Relaxed surfaces of NiV2O6 (P-1)

Miller indices refer to the conventional cell with roughly a = 4.8 Å, b = 7.1 Å, c = 8.8 Å, alpha = 102.2°, beta = 90.2°, gamma = 94.1°. A slab's termination, or an adsorbate's site, needn't be the most stable one. Unless it was free, the lattice is the bulk crystal's, which may come from another functional.

A (112) slab (12 Ni, 72 O and 24 V atoms, net moment 24 μB), relaxed in r2SCAN+U:
108
Lattice="8.9016 0 0 4.2835 12.3052 0 0 0 26.3821" pbc="T T F"
O 8.338 1.241 7.097
O 8.226 10.73 7.137
O 5.289 9.946 7.169
O 11.415 10.71 7.611
O 7.499 8.17 7.74
V 7.013 9.761 7.721
Ni 9.724 11.617 8.241
V 3.959 10.33 8.312
O 2.227 4.221 8.496
V 8.261 1.239 8.662
O 6.589 0.802 9.023
O 1.459 1.599 9.034
O 3.874 0.415 9.083
O 8.207 3.004 9.124
O 4.528 11.839 9.108
Ni 7.404 6.934 9.195
O 6.795 10.435 9.357
O 3.714 9.134 9.476
V 2.277 0.029 9.579
V 2.038 3.213 9.696
O 5.792 7.748 9.914
O 9.753 10.777 10.014
O 11.112 7.085 10.11
Ni 5.145 1.605 10.162
O 7.552 5.317 10.153
V 4.173 7.233 10.328
O 3.562 2.866 10.42
O 4.41 5.63 10.353
O 8.521 8.035 10.36
V 7.787 3.768 10.654
O 6.189 3.178 10.874
Ni 6.873 9.139 10.929
O 9.88 3.979 10.956
O 2.265 0.174 11.177
V 9.962 7.646 11.208
O 8.38 1.606 11.363
V 9.681 10.89 11.632
Ni 4.556 4.076 11.69
O 5.254 0.411 11.826
O 5.284 10.09 11.785
O 10.616 9.162 11.93
O 11.772 11.31 11.873
O 3.996 7.746 11.998
O 8.081 10.382 11.97
V 3.699 9.66 12.244
O 9.664 6.535 12.449
O 6.815 7.981 12.539
V 8.105 0.548 12.589
O 8.127 4.15 12.617
O 2.94 4.936 12.579
V 10.273 4.309 12.806
Ni 6.52 11.349 12.833
O 5.614 5.256 12.961
O 4.614 2.606 13.075
O 1.628 2.793 13.307
O 0.628 0.143 13.421
Ni 4.006 6.355 13.549
V 4.87 1.09 13.577
O 3.302 0.463 13.803
O 7.016 1.249 13.765
V 7.039 4.851 13.793
O 3.711 9.723 13.843
O 9.763 11.169 13.933
V 6.827 8.044 14.138
O 11.346 7.322 14.412
O 6.529 9.959 14.384
O 7.656 6.394 14.509
O 8.811 8.542 14.452
O 9.89 4.988 14.557
O 5.242 7.614 14.597
Ni 1.686 1.323 14.692
V 9.746 6.815 14.75
O 6.764 3.793 15.019
O 3.977 5.225 15.205
V 9.465 10.058 15.174
O 5.264 1.42 15.427
O 8.955 2.221 15.508
Ni 3.653 8.565 15.453
V 7.357 1.631 15.728
O 2.68 2.533 15.962
O 10.906 9.669 16.022
O 6.116 12.074 16.029
V 6.353 10.471 16.054
O 7.592 0.082 16.229
Ni 9.999 3.794 16.22
O 8.315 10.619 16.272
O 9.674 6.927 16.368
O 4.734 9.956 16.468
V 4.204 2.186 16.686
V 3.965 5.37 16.803
O 6.811 8.57 16.906
O 3.731 7.269 17.025
Ni 12.023 10.77 17.187
O 6.936 2.395 17.258
O 4.783 3.8 17.348
O 2.368 4.984 17.299
O 5.998 5.866 17.275
O 8.555 4.597 17.359
V 6.882 4.16 17.72
O 4.015 1.178 17.886
Ni 9.703 6.088 18.141
V 6.567 7.374 18.07
O 11.928 9.534 18.642
V 3.513 7.944 18.661
O 8.012 6.994 18.771
O 11.201 6.974 19.246
O 5.236 7.758 19.213
O 6.806 4.158 19.285

A (10-3) slab (15 Ni, 90 O and 30 V atoms, net moment 30 μB), relaxed in r2SCAN+U:
135
Lattice="7.1429 0 0 -2.9498 16.5689 0 0 0 27.5895" pbc="T T F"
O -0.639 5.586 7.154
O 0 12.737 7.409
O 1.903 2.606 7.734
O -1.561 16.47 7.725
O 1.893 5.484 7.964
O 4.27 3.977 8.141
O 3.072 15.32 8.153
O 4.531 0.97 8.272
O 3.389 9.551 8.252
O 2.827 12.222 8.252
V 2.651 4.035 8.442
V 0.058 5.85 8.538
V 1.469 1.152 8.683
Ni 5.575 2.692 8.842
Ni 3.876 13.718 8.795
Ni 4.796 8.449 8.881
V 0.045 12.985 8.959
V 1.835 16.048 8.968
V 2.663 10.802 9.166
O 0.689 14.672 9.244
O -0.93 7.099 9.281
O -0.082 1.483 9.373
O -0.157 4.371 9.515
O -1.604 12.992 9.489
O -1.151 9.755 9.655
O 0.815 11.536 9.826
O 2.577 0.708 10.063
O 2.444 3.789 10.189
O 1.55 9.224 10.204
O 1.511 6.42 10.345
O 3.917 7.851 10.523
O 3.629 11.038 10.466
O 4.894 2.665 10.685
O 3.207 13.809 10.697
O 2.355 16.313 10.698
V -0.133 10.161 10.845
O 4.538 5.25 10.909
V 2.258 7.814 10.92
V 0.746 4.495 11.224
Ni 6.365 1.396 11.306
Ni 5.594 6.983 11.284
Ni 4.666 12.468 11.26
V 3.961 3.871 11.488
O 0.257 3.043 11.741
V 2.253 14.764 11.735
V 2.513 0.537 11.787
O -0.292 8.597 11.947
O -1.055 11.176 11.87
O 0.852 0.355 12.035
O -0.282 5.575 12.029
O -1.476 13.864 12.222
O 0.447 15.671 12.394
O 3.084 1.918 12.531
O 2.28 4.634 12.476
O 1.249 13.342 12.545
O 2.181 7.826 12.68
O 1.438 10.547 12.707
O 3.708 12.08 13.037
O 3.208 15.104 12.977
O 4.687 6.849 13.109
O 5.653 1.263 13.201
O 4.757 3.872 13.167
V 2.059 11.94 13.337
O 4.256 9.398 13.385
V -0.497 14.267 13.435
V 0.471 8.58 13.635
Ni -1.786 11.066 13.749
Ni 0 0 13.795
Ni 5.979 5.503 13.84
V 3.722 7.989 13.955
V 4.69 2.302 14.155
O -0.063 7.171 14.204
V 2.134 4.628 14.253
O -0.564 12.697 14.422
O -1.46 15.306 14.389
O -0.494 9.72 14.48
O 0.985 1.465 14.612
O 0.485 4.489 14.553
O 2.756 6.022 14.882
O 2.012 8.743 14.91
O 2.944 3.227 15.044
O 1.913 11.935 15.114
O 1.109 14.651 15.059
O 3.746 0.898 15.196
O 5.669 2.705 15.368
O 4.485 7.972 15.643
O 4.475 10.994 15.561
O 3.341 16.214 15.555
O 5.248 5.393 15.719
O 3.936 13.526 15.848
V 1.68 16.032 15.802
V 1.94 1.805 15.854
V 0.232 12.698 16.102
Ni -0.473 4.101 16.33
Ni -1.4 9.586 16.306
Ni -2.172 15.173 16.284
V 3.447 12.074 16.366
V 4.326 6.408 16.745
V 1.935 8.754 16.669
O -0.345 11.318 16.681
O 1.838 0.256 16.892
O 0.986 2.76 16.892
O -0.701 13.904 16.905
O 0.564 5.531 17.124
O 0.276 8.718 17.067
O 2.682 10.149 17.244
O 2.643 7.345 17.386
O 1.749 12.78 17.4
O 1.616 15.861 17.526
O 3.378 5.033 17.764
O 5.344 6.814 17.935
O 5.797 3.577 18.101
O 4.35 12.198 18.075
O 4.275 15.086 18.217
O 3.504 1.897 18.346
O 5.123 9.47 18.308
V 1.53 5.767 18.424
V 2.358 0.521 18.622
V 4.148 3.584 18.63
Ni -0.603 8.12 18.709
Ni -1.382 13.877 18.748
Ni 0.317 2.851 18.794
V 2.724 15.416 18.906
V 4.135 10.719 19.052
V 1.542 12.534 19.147
O 1.366 4.347 19.338
O 0.804 7.018 19.337
O -0.338 15.599 19.318
O 1.121 1.249 19.436
O -0.077 12.592 19.449
O 2.3 11.085 19.625
O 5.754 0.099 19.865
O 2.29 13.963 19.855
O 4.193 3.831 20.18
O 4.832 10.983 20.436

A (1-13) slab (15 Ni, 90 O and 30 V atoms, net moment 30 μB), relaxed in r2SCAN+U:
135
Lattice="8.2915 0 0 -0.6813 14.2971 0 0 0 27.6669" pbc="T T F"
O 1.477 1.318 7.199
O 5.705 10.634 7.47
O 7.041 6.807 7.738
O 1.068 5.255 7.755
O 3.132 3.237 7.99
O 3.714 5.963 8.105
O 1.244 10.784 8.15
O 6.881 0.967 8.331
O 1.731 8.201 8.285
O 7.577 12.945 8.337
V 2.613 4.781 8.454
V 2.122 1.66 8.591
V -0.285 5.987 8.684
Ni 3.593 7.77 8.772
Ni 1.095 12.561 8.901
Ni 7.263 2.683 8.995
V 0.878 9.447 9.015
V 5.8 10.441 9.023
V 6.488 13.842 9.242
O 7.162 4.644 9.336
O 2.212 0.12 9.396
O 7.392 9.638 9.363
O 0.889 2.586 9.525
O 4.463 9.385 9.461
O 2.935 12.186 9.667
O 5.557 12.072 9.856
O 0.17 7.059 10.102
O 2.312 4.809 10.21
O 5.247 0.027 10.26
O 3.436 2.223 10.353
O 8.009 0.032 10.57
O 6.148 2.594 10.604
O 3.363 7.282 10.683
O 1.585 9.627 10.681
O 0.526 12.048 10.798
V 3.946 12.509 10.872
V 4.857 1.556 10.969
O 4.819 5.132 10.959
V 1.554 3.117 11.256
Ni 6.605 4.396 11.337
Ni 3.602 9.184 11.312
Ni 0.831 14.008 11.312
V 3.453 5.779 11.513
O 0.174 3.828 11.71
V 0.082 7.159 11.834
V 0.51 10.685 11.806
O 3.909 11.089 11.858
O 1.516 1.608 12.018
O 2.779 13.579 11.988
O 7.023 6.215 12.175
O 5.405 8.845 12.207
O 2.735 4.039 12.508
O 1.487 6.559 12.518
O -0.23 8.808 12.457
O 7.085 11.039 12.624
O 4.749 1.529 12.723
O 5.336 13.253 12.729
O 1.489 11.055 13.017
O -0.248 13.599 13.077
O 5.915 3.977 13.186
O 4.026 6.279 13.204
O 2.965 8.784 13.248
O 7.32 1.793 13.449
V 6.388 9.184 13.442
V 6.718 12.618 13.381
V 3.329 14.093 13.654
Ni 0.845 1.137 13.833
Ni 3.335 10.722 13.779
Ni 5.966 5.848 13.888
V 5.972 2.477 14.013
O 2.662 0.481 14.218
V 2.913 7.386 14.225
V 2.583 3.952 14.286
O 6.335 7.786 14.419
O 5.274 10.292 14.463
O 3.385 12.593 14.481
O 1.257 2.971 14.59
O 7.812 5.516 14.65
O 5.233 0.744 14.944
O 3.965 3.317 14.938
O 2.216 5.532 15.043
O 7.813 10.011 15.149
O 1.239 7.763 15.21
O 6.566 12.531 15.159
O 3.896 7.725 15.46
O 2.277 10.355 15.492
O 0.175 0.665 15.649
O 6.522 2.992 15.679
O 5.391 5.481 15.809
V 0.927 9.411 15.833
V 0.499 5.885 15.861
O 0.835 12.743 15.957
V 5.848 10.792 16.154
Ni 2.696 12.174 16.33
Ni 0.178 2.562 16.355
Ni 5.699 7.386 16.355
V -0.545 13.454 16.411
V 5.125 0.717 16.698
O 4.482 11.439 16.708
V 5.355 4.061 16.795
O 0.483 4.522 16.869
O 7.715 6.943 16.986
O 5.937 9.288 16.983
O 1.973 2.242 17.097
O 3.152 13.976 17.063
O 6.546 0.05 17.314
O 4.735 2.246 17.407
O 6.988 11.761 17.456
O 0.839 9.512 17.565
O 3.743 4.498 17.811
O 6.365 4.385 18
O 0.12 13.984 18.142
O 4.837 7.186 18.206
O 7.77 2.153 18.271
O 1.909 6.933 18.303
O 2.138 11.927 18.331
V 2.813 2.728 18.425
V 3.5 6.13 18.644
V 0.131 7.123 18.652
Ni 2.038 13.887 18.671
Ni -0.086 4.01 18.765
Ni 5.707 8.8 18.894
V 1.294 10.584 18.983
V 7.86 0.613 19.076
V 6.688 11.789 19.213
O 3.101 1.306 19.336
O 1.724 3.626 19.33
O 7.57 8.369 19.382
O -0.235 5.786 19.517
O 5.587 10.607 19.562
O 6.168 13.334 19.677
O 2.259 9.763 19.929
O -0.059 11.316 19.912
O 3.596 5.937 20.197
O 0.214 0.955 20.468

A (11-3) slab (15 Ni, 90 O and 30 V atoms, net moment 30 μB), relaxed in r2SCAN+U:
135
Lattice="8.9016 0 0 -1.1922 13.4665 0 0 0 26.9468" pbc="T T F"
O -0.417 5.274 6.383
O 0.081 1.351 7.274
O 0.643 7.638 7.53
O 4.31 3.605 7.615
V 0.363 5.54 7.727
O 2.314 5.628 7.656
O -0.459 10.189 7.762
O 0.851 3.77 8.31
V 2.837 4.006 8.345
V -0.609 8.628 8.264
O 6.521 8.244 8.405
Ni 2.464 7.456 8.506
Ni 5.879 3.054 8.585
O 2.537 12.903 8.632
V 0.297 1.977 8.704
O 2.457 1.996 8.68
O 2.6 9.423 8.725
O 4.525 11.132 8.821
Ni -0.494 11.98 8.782
O 8.161 6.058 8.915
O 7.586 2.293 9.291
V 2.715 10.982 9.257
V 3.51 0.885 9.504
O 4.194 7.103 9.572
O 0.661 0.322 9.658
O 4.97 1.731 9.708
O 1.035 11.24 9.709
O 3.208 4.381 9.873
O 6.026 4.431 9.911
V 5.678 7.861 9.919
O 7.102 11.106 9.905
O -0.237 8.61 9.968
O 1.56 6.65 10.113
O 5.431 13.118 10.177
V 5.456 11.5 10.274
V -0.029 6.783 10.723
O 5.397 9.237 10.82
O 6.693 6.808 10.931
O 3.408 11.153 10.945
Ni 6.591 1.484 10.965
Ni 3.187 5.939 11.042
Ni -0.233 10.396 11.035
O 2.94 0.538 11.132
O 0.956 2.555 11.144
O -0.442 4.992 11.266
V 6.316 4.918 11.433
V 0.822 0.365 11.531
O -0.282 12.243 11.817
O 8.132 0.732 12.022
O 4.764 5.218 12.049
V 0.676 3.892 12.106
O 6.665 3.264 12.202
O 0.203 7.353 12.223
O 1.369 9.948 12.206
O 3.17 7.394 12.334
O 5.638 11.471 12.281
O 5.371 0.622 12.372
O 2.074 4.796 12.373
O 7.578 9.581 12.484
V 2.774 10.789 12.571
O 3.736 2.619 12.653
V 3.791 1.028 12.875
V 6.009 9.911 13.07
O 1.703 0.836 13.27
O 3.861 9.733 13.42
O 2.472 12.206 13.414
Ni 5.752 13.271 13.364
O 6.98 5.508 13.533
O 5.591 7.981 13.527
Ni 0.275 8.857 13.473
Ni 3.7 4.442 13.583
O 0.04 3.412 13.677
V 3.443 7.803 13.876
V 6.853 3.219 14.071
O 6.908 1.628 14.293
V 6.678 6.925 14.375
O 1.874 8.132 14.463
O 5.274 3.626 14.575
O 6.283 10.32 14.613
O 7.378 12.918 14.574
O 3.979 0.983 14.744
O 3.814 6.243 14.665
O 8.083 7.766 14.741
O 0.348 10.361 14.723
V 1.066 0.355 14.841
O 2.512 3.516 14.925
O 4.688 12.496 14.897
O 0.833 5.471 15.129
V 0.92 3.883 15.416
V 3.136 12.795 15.513
O 0.992 12.722 15.681
O 0.787 1.692 15.803
O 7.704 3.709 15.815
Ni 0.784 7.318 15.912
Ni 6.265 11.775 15.905
Ni 4.054 2.764 15.982
O 6.044 6.56 16.002
O 2.759 10.905 16.016
O 4.055 8.477 16.127
V 0.58 10.931 16.224
V 3.996 6.214 16.673
O 4.021 4.596 16.77
O 7.893 11.064 16.833
O 2.35 6.608 17.042
O 0.787 9.104 16.979
V 3.774 9.852 17.028
O 3.426 13.283 17.036
O 6.244 13.333 17.074
O 5.674 2.517 17.238
O -0.484 6.474 17.238
O 1.081 3.925 17.289
V 7.134 3.363 17.443
O 5.258 10.611 17.374
O 3.058 1.954 17.655
V 6.737 6.731 17.69
O 1.291 11.656 18.032
O 4.927 6.582 18.126
V 1.445 2.27 18.243
Ni 1.045 5.734 18.165
O 6.852 8.291 18.222
O 8.187 2.251 18.267
O 6.915 4.811 18.315
Ni 4.765 1.194 18.362
Ni 6.988 10.258 18.441
O 2.931 9.469 18.542
V 7.808 0.241 18.602
O 0.891 0.477 18.636
V 1.16 9.085 18.683
O 1.009 7.525 19.185
V 0.187 12.174 19.219
O 6.334 0.642 19.331
O 7.138 12.086 19.29
O -0.093 10.076 19.417
O 1.662 2.896 19.672
O 0.968 12.44 20.564

A (01-2) slab (9 Ni, 54 O and 18 V atoms, net moment 18 μB), relaxed in r2SCAN+U:
81
Lattice="4.7931 0 0 1.1236 15.077 0 0 0 29.3181" pbc="T T F"
O 3.481 9.78 7.435
O 5.176 11.612 8.128
V 4.008 10.562 8.697
O 4.416 14.201 8.983
O 3.411 1.749 9.316
Ni 1.194 12.85 9.305
O 2.351 8.631 9.538
O 4.67 4.175 9.784
O 2.807 11.58 9.755
V 2.465 0.194 9.869
O 2.057 14.451 10.059
O 4.773 9.754 10.193
V 4.456 2.625 10.372
O 1.159 1.89 10.672
Ni 0.552 5.661 10.727
V 1.425 8.937 10.787
O 5.018 12.454 11.031
O 2.198 4.916 11.335
V 3.551 11.653 11.441
O 3.172 0.156 11.494
O 1.029 7.384 11.455
Ni 1.135 14.054 11.878
O 3.607 2.784 11.972
O 2.329 10.011 11.958
O 2.683 12.81 12.142
O 4.479 5.343 12.456
V 2.312 1.365 12.728
V 3.003 4.512 12.688
O 0.89 0.45 12.925
O 3.783 8.103 13.108
O 4.291 10.884 13.15
O 1.637 3.056 13.422
Ni 0.579 6.876 13.38
V 2.894 9.318 13.685
O 5.298 13.386 13.725
O 2.196 5.606 13.929
O 3.197 0.959 14.009
O 1.449 8.526 14.136
V 5.154 11.831 14.35
O 1.874 11.166 14.634
Ni 0 0 14.659
O 4.043 3.911 14.684
V 0.762 3.246 14.968
O 4.468 6.551 15.182
O 2.72 14.118 15.31
O 3.721 9.471 15.389
O 0.619 1.691 15.594
V 3.023 5.759 15.634
Ni 5.338 8.201 15.938
O 4.28 12.021 15.896
O 1.626 4.193 16.168
O 2.134 6.974 16.211
O 5.027 14.627 16.393
V 2.914 10.565 16.63
V 3.604 13.712 16.59
O 1.438 9.734 16.862
O 3.234 2.267 17.177
O 2.31 12.293 17.346
Ni 4.782 1.023 17.44
O 3.588 5.066 17.36
O 2.744 14.921 17.824
V 2.365 3.424 17.877
O 4.887 7.693 17.863
O 3.719 10.161 17.983
O 0.899 2.623 18.287
V 4.492 6.14 18.531
Ni 5.365 9.416 18.591
O 4.757 13.187 18.646
V 1.461 12.452 18.946
O 1.144 5.323 19.125
O 3.859 0.626 19.259
V 3.452 14.883 19.449
O 1.247 10.902 19.534
O 3.11 3.497 19.563
O 3.566 6.446 19.78
Ni 4.723 2.227 20.013
O 2.506 13.328 20.002
O 1.5 0.876 20.335
V 1.908 4.515 20.621
O 0.741 3.465 21.19
O 2.436 5.297 21.883

A (11-1) slab (9 Ni, 54 O and 18 V atoms, net moment 18 μB), relaxed in r2SCAN+U with the first 33 atoms held:
81
Lattice="8.9016 0 0 -4.3429 9.0078 0 0 0 25.3954" pbc="T T F"
O -2.221 5.212 10.743
O 6.014 0.631 10.798
O 2.194 2.839 10.79
O 0.012 0.518 10.939
O -0.511 7.317 10.946
O 3.905 4.944 10.994
Ni 5.481 3.74 11.402
V 2.311 5.027 11.601
O 0.234 4.617 11.843
O 4.413 2.27 12.249
O 7.117 2.785 12.21
O 5.222 7.314 12.246
O 2.436 0.334 12.326
O 2.246 6.495 12.262
V 0.3 0.115 12.474
V -0.821 7.951 12.468
Ni 6.026 1.149 12.698
V 2.85 2.182 12.921
V -0.371 3.353 12.927
O 7.639 0.027 13.146
O 0.715 1.963 13.07
O 2.487 3.991 13.149
O 5.464 4.81 13.133
O 0.593 8.52 13.185
O -1.426 6.688 13.552
V 5.399 6.277 13.794
Ni 2.228 7.564 13.994
O -0.681 3.987 14.449
O 3.805 6.361 14.402
O 3.138 1.779 14.457
O 6.039 1.666 14.598
O -3.387 8.466 14.605
O 1.029 6.093 14.652
O 6.223 3.258 7.126
O -1.482 8.315 7.097
O 2.237 6.196 7.365
Ni -0.934 2.645 7.891
O 3.21 3.339 8.11
V 5.002 3.8 8.158
O 7.166 1.008 8.471
O 0.914 1.756 8.45
O 5.192 5.368 8.514
O -0.764 6.231 8.648
V -1.214 7.99 8.613
O 0.863 8.263 8.633
V 1.988 6.793 8.807
Ni 8.851 0.05 9.057
V 2.387 2.252 9.205
O 3.532 0.892 9.252
V 5.627 0.925 9.294
O -2.792 7.95 9.348
O -0.613 3.752 9.36
O 3.467 7.404 9.435
O 5.395 2.804 9.578
O 1.458 5.482 9.916
V -0.638 5.215 10.112
Ni 5.101 6.44 10.271
Ni 2.609 4.864 15.124
V -0.554 6.089 15.284
O -2.65 5.822 15.479
O 2.315 8.501 15.818
O 1.599 3.355 16.048
O 4.242 3.901 15.96
O -0.579 7.552 16.035
O -0.381 1.405 16.144
V 6.425 1.372 16.102
V 0.764 0.045 16.19
Ni 3.201 2.247 16.338
V 5.721 4.512 16.588
O -0.428 5.073 16.747
O 6.846 3.041 16.762
V 0.022 3.315 16.782
O 2.237 0.541 16.945
O 4.886 1.289 16.924
O 2.517 5.937 16.881
V 2.707 7.505 17.238
O 4.499 7.965 17.285
Ni -0.258 8.66 17.505
O 5.472 5.109 18.03
O 0.29 2.989 18.298
O 1.487 8.046 18.27

A (012) slab (12 Ni, 72 O and 24 V atoms, net moment 24 μB), relaxed in r2SCAN+U:
108
Lattice="4.7931 0 0 -1.0649 18.2502 0 0 0 28.7248" pbc="T T F"
O 2.362 2.842 7.367
O 3.098 6.103 7.688
O 1.979 8.893 8.037
Ni 3.729 4.259 8.122
O 0.86 0.017 8.265
V 1.472 1.859 8.378
V 2.994 7.483 8.623
O -0.024 2.663 8.682
O 2.46 11.528 8.668
O 3.079 14.328 8.97
O 0.614 5.116 9.056
O -0.342 7.985 9.084
V 1.604 10.224 9.153
O 2.303 16.817 9.185
Ni 3.976 12.624 9.29
O 0.629 13.96 9.329
O 0.041 10.837 9.594
V 1.805 15.068 9.645
V -0.978 17.579 9.635
O 2.322 1.753 9.771
O 2.989 4.34 9.958
O 2.232 6.934 10.209
V 1.53 5.119 10.376
Ni 3.966 2.611 10.485
O -0.048 16.373 10.547
O 4.608 0.592 10.704
O 2.22 9.566 10.678
O 3.254 12.516 11.204
O 0.83 3.724 11.426
Ni 3.867 10.578 11.451
O 2.037 14.988 11.479
V 1.361 8.034 11.558
O 0.514 6.293 11.684
O -0.068 8.864 11.989
O 1.453 17.743 12.198
O 3.161 2.375 12.266
V 2.967 13.739 12.336
V 0.512 16.455 12.406
O 0.588 11.37 12.501
Ni 4.063 0.616 12.652
O 2.971 5.056 12.68
O -0.365 14.415 12.821
V 1.719 3.02 12.901
O 2.259 7.998 12.885
V 4.466 5.59 13.106
O -0.889 17.087 13.097
O 0.835 1.694 13.153
O 2.922 10.563 13.303
O 2.086 13.164 13.72
Ni 3.855 8.843 13.841
V 1.478 11.271 13.851
O 0.581 4.354 13.986
O 1.378 15.837 13.999
O -0.389 6.923 14.15
O 3.482 0.556 14.575
O 2.512 3.125 14.739
O 0.65 9.893 14.726
V 0.551 14.458 14.874
Ni 2.966 16.887 14.884
O -0.058 12.565 15.005
O 3.899 15.166 15.421
V 3.421 1.888 15.619
O 2.258 5.785 15.572
O 2.917 8.642 15.628
V 1.374 4.459 15.823
O -0.23 17.731 15.84
O 2.393 11.314 15.904
O 0.122 2.422 16.045
Ni 3.824 6.863 16.073
O 1.44 14.359 16.223
V 1.516 9.275 16.319
V 3.854 11.991 16.388
O -0.068 5.104 16.459
O 0.575 7.986 16.527
O 2.097 16.865 16.736
O 2.579 1.186 17.041
O -0.009 10.741 17.246
V 0.667 17.695 17.166
O 2.264 3.755 17.299
Ni 2.955 15.151 17.274
O 3.568 13.213 17.521
O 3.278 6.887 18.021
O -0.192 16.163 18.047
Ni 3.92 4.868 18.24
O 2.077 9.356 18.178
V 1.563 2.36 18.349
O 0.861 0.545 18.516
O 0.104 3.139 18.767
O 0.771 5.726 18.954
V 3.006 8.15 19.09
V 0.223 10.661 19.08
O 1.987 14.893 19.131
O 1.4 11.769 19.396
Ni 2.846 13.105 19.435
O -0.275 8.912 19.54
V 0.424 15.505 19.572
O 2.37 17.744 19.641
O 2.479 2.363 19.669
O 3.743 11.401 19.755
O 3.117 4.816 20.043
O -0.432 14.201 20.056
V -0.966 18.246 20.102
V 1.621 5.62 20.347
O 2.233 7.462 20.459
Ni 4.157 3.22 20.603
O 0.049 16.836 20.687
O -0.005 1.376 21.037
O 0.731 4.637 21.358

A (11-2) slab (12 Ni, 72 O and 24 V atoms, net moment 24 μB), relaxed in r2SCAN+U with the first 45 atoms held:
108
Lattice="8.9016 0 0 1.6833 10.7952 0 0 0 28.0494" pbc="T T F"
V 5.726 1.048 11.634
O 6.68 5.481 11.611
O 6.995 9.903 11.7
Ni 0 0 11.774
O 3.59 0.893 11.848
O 3.905 5.314 11.937
V 4.859 9.747 11.914
O 5.222 7.968 12.313
V 8.08 8.643 12.305
O 2.194 3.265 12.46
V 2.311 5.598 12.481
O 2.246 7.203 12.605
O 3.296 9.892 12.576
Ni 5.481 4.32 12.729
O 9.135 5.294 12.848
O 9.494 9.421 12.787
O 6.014 1.19 13.215
O 8.914 1.131 13.386
O 7.117 3.695 13.813
O 7.476 7.822 13.753
Ni 2.228 8.796 13.872
O 4.413 3.224 14.025
O 5.464 5.913 13.996
V 5.399 7.518 14.12
O 5.515 9.851 14.141
V 8.531 4.473 14.296
O 2.487 5.148 14.288
V 2.85 3.369 14.687
O 3.805 7.802 14.664
O 2.436 1.428 14.753
Ni 6.026 2.321 14.827
O 0.715 3.213 14.901
V 0.3 1.272 14.967
O 9.931 7.634 14.99
V 3.522 0.168 15.358
O 2.347 10.288 15.366
O 8.221 5.585 15.513
V 8.337 7.919 15.534
O 7.639 1.417 15.629
O 8.272 9.523 15.658
O 4.936 0.946 15.84
Ni 2.606 6.64 15.782
O 6.26 7.615 15.901
O 3.138 3.51 16.268
O 6.039 3.451 16.439
O 5.416 0.468 7.051
O 7.449 7.397 7.081
O 2.865 9.307 7.945
O 2.103 5.203 8.108
V 6.147 0.422 8.441
O 8.081 0.457 8.355
V 7.704 7.582 8.615
O 9.796 7.644 8.587
O 6.509 2.46 8.691
V 10.285 9.513 8.717
Ni 4.399 8.485 8.763
O 8.172 9.425 8.763
V 1.938 6.308 9.223
O 8.106 5.835 9.281
O 6.082 7.614 9.311
O 5.186 4.678 9.43
Ni 8.28 1.99 9.629
V 5.115 3.069 9.586
O 3.487 6.987 9.611
O 4.987 0.882 9.692
O 3.252 2.855 9.841
O 1.754 9.562 10.295
O 4.565 9.609 10.335
Ni 5.124 6.361 10.625
O 1.049 1.407 10.681
O 8.327 3.627 10.659
O 1.423 5.488 10.774
V 8.258 5.248 10.898
O 7.299 0.893 10.999
V 2.487 2.145 11.205
O 8.408 7.534 11.156
O 5.509 2.888 11.32
Ni 6.548 0.279 16.836
O 4.557 10.236 16.837
O 4.266 6.05 17.062
O 2.531 8.162 17.055
V 2.52 9.762 17.239
O 1.589 5.519 17.3
V 5.703 6.856 17.38
O 8.467 7.509 17.409
O 0.911 1.462 17.497
O 9.806 10.127 17.758
Ni 3.202 4.514 17.909
V 8.908 5.781 17.926
V 6.431 3.642 17.955
O 6.762 5.541 17.99
O 6.92 9.973 17.955
O 8.454 3.794 18.142
O 6.664 1.771 18.306
V 5.243 9.961 18.539
O 5.467 8.01 18.626
V 0.715 2.523 18.714
Ni 8.485 9.023 18.666
O 4.887 3.749 18.783
O 3.442 9.797 18.809
O 2.287 3.125 19.164
O 9.129 6.07 19.468
O 3.705 0.47 19.586
Ni 4.088 2.312 19.826
V 7.024 1.174 19.943
O 8.745 1.781 20.065
O 8.537 10.329 20.135
O 5.845 1.994 20.791
